Relaxed structures from a DFT study of self-trapped holes (a peroxide at charge +2) in amorphous In-Ga oxide (In:Ga = 3:1)

They can include metastable forms and reference structures, such as a clean host or a free molecule. Learned potentials proposed many of the starting structures, and made any amorphous part.

A periodic cell (Ga18In54O108, charge +1, net moment 1 μB), relaxed in HSE06:
180
Lattice="13.2113 0 0 0 13.2113 0 0 0 13.2113" pbc="T T T"
In 4.884 2.903 0.028
In 11.039 6.922 0.004
In 6.272 7.614 0.198
O 12.391 11.53 0.234
O 1.744 12.095 0.229
O 11.638 1.079 0.369
In 7.611 0.424 0.648
O 0.991 1.465 0.634
O 2.878 3.746 0.616
O 9.649 3.685 0.61
O 12.24 8.756 0.654
In 8.51 9.958 0.695
In 5.543 11.175 0.653
O 7.673 6.048 0.913
In 2.813 0.353 1.233
O 12.299 5.508 1.175
O 1.679 6.958 1.198
In 3.35 8.314 1.323
In 0.748 10.522 1.267
In 10.843 12.388 1.34
O 5.812 4.065 1.406
O 7.367 11.602 1.671
O 7.597 8.422 1.844
Ga 12.869 1.696 1.89
O 5.048 7.074 1.901
O 4.874 9.684 1.861
O 10.225 7.093 1.956
O 9.249 0.2 2.137
O 6.703 1.553 2.141
O 4.432 12.461 2.127
O 9.917 10.564 2.202
In 10.752 4.63 2.288
Ga 0.387 6.231 2.282
Ga 2.599 3.468 2.371
Ga 5.089 5.36 2.494
Ga 8.475 6.698 2.465
In 11.245 8.961 2.62
O 2.263 9.837 2.575
O 3.576 1.848 2.742
O 11.599 2.769 2.732
O 12.174 0.166 2.844
In 7.293 3.377 2.941
O 1.037 2.618 3.096
O 8.862 4.813 3.103
O 3.431 4.905 3.132
O 12.832 10.376 3.082
O 12.848 7.643 3.237
O 1.747 12.779 3.189
In 6.155 8.904 3.296
Ga 8.45 11.869 3.287
In 5.405 0.629 3.462
In 3.343 11.329 3.675
In 10.489 1.17 3.823
O 0.819 5.258 3.794
O 6.229 4.932 3.883
O 8.214 7.231 4.222
In 1.105 8.94 4.164
In 13.197 12.069 4.203
In 2.296 1.262 4.333
O 8.774 2.342 4.283
O 2.865 7.815 4.316
O 7.844 10.07 4.346
O 11.307 5.014 4.441
O 7.057 12.722 4.355
O 9.808 12.442 4.477
In 12.986 3.575 4.642
O 10.705 8.67 4.641
O 4.888 10.357 4.689
In 2.569 5.796 4.849
O 5.933 2.135 4.901
O 5.696 7.708 4.892
O 3.861 13.202 5.004
In 11.883 6.965 5.054
Ga 8.93 8.694 5.064
O 1.524 10.841 5.212
In 9.723 3.907 5.414
O 11.403 2.386 5.508
In 6.876 6.133 5.48
O 3.064 3.798 5.611
In 7.681 1.164 5.733
O 1.083 1.934 5.821
O 0.417 7.802 5.814
In 4.178 8.619 5.839
In 6.612 11.079 5.813
Ga 4.81 3.202 5.87
O 12.208 12.727 5.863
In 10.262 12.018 6.433
O 8.692 5.46 6.478
O 0.504 4.429 6.604
O 5.832 4.529 6.576
O 3.188 6.631 6.75
O 8.944 8.309 6.889
O 6.33 12.996 6.916
In 12.712 1.168 7.042
O 8.56 2.823 6.976
O 11.329 6.329 6.983
In 4.324 0.147 7.098
O 9.105 0.388 7.119
Ga 1.957 3.238 7.143
O 8.358 11.036 7.082
O 4.09 2.145 7.302
O 5.682 9.766 7.331
In 1.634 10.953 7.29
O 3.021 9.3 7.402
In 1.551 7.864 7.508
O 6.301 6.818 7.601
Ga 9.668 6.785 7.681
Ga 12.669 5.356 7.769
O 3.414 11.798 7.948
In 4.578 5.631 7.955
In 7.636 4.386 8.067
O 11.022 11.029 8.072
O 0.636 12.675 8.18
Ga 9.538 1.764 8.374
O 0.987 2.124 8.438
Ga 6.426 8.408 8.402
O 0.395 9.537 8.367
O 2.944 4.226 8.539
In 9.435 9.759 8.48
O 11.382 1.632 8.588
In 7.53 12.476 8.553
O 0.538 6.543 8.761
Ga 4.374 10.399 8.82
O 11.838 4.472 9.091
O 8.895 5.877 9.149
O 5.882 4.293 9.171
O 10.466 7.968 9.206
In 4.331 2.695 9.425
In 12.63 11.35 9.369
O 8.818 3.192 9.522
O 7.851 8.766 9.513
Ga 1.574 0.455 9.585
O 5.722 11.672 9.565
O 8.615 0.66 9.688
In 12.498 8.067 9.723
O 3.341 0.835 9.826
O 5.958 1.414 9.791
O 5.312 8.935 9.817
O 4.137 6.407 9.935
O 8.587 11.147 9.938
In 12.77 2.818 9.968
In 2.151 5.486 10.125
O 3.089 9.839 10.164
In 10.183 4.548 10.303
O 12.282 9.859 10.734
O 1.05 12.098 10.706
In 8.781 7.401 10.79
Ga 3.78 8.147 10.815
In 6.776 10.374 10.841
In 7.54 2.148 10.939
O 1.987 7.376 10.944
O 11.447 12.671 10.859
O 0.682 1.398 11.035
O 1.056 4.053 11.023
In 5.692 5.267 10.999
In 5.065 0.123 11.209
In 9.214 12.617 11.27
O 11.199 3.076 11.383
O 4.22 3.765 11.351
O 6.884 6.833 11.545
O 12.378 7.076 11.599
In 2.48 10.967 11.754
O 7.255 4.026 11.856
O 9.689 5.782 11.94
O 7.132 12.291 12.103
O 4.396 11.653 12.232
In 1.986 2.706 12.271
O 9.007 1.248 12.397
In 11.269 9.967 12.435
In 0.072 13.172 12.423
O 6.23 1.474 12.548
O 9.654 8.551 12.453
In 0.852 7.636 12.633
O 4.304 7.958 12.595
O 3.549 1.285 12.704
O 6.77 9.623 12.748
Ga 10.466 2.31 12.855
O 9.782 11.396 12.859
Ga 8.389 4.826 13.019
O 1.839 9.415 13.058
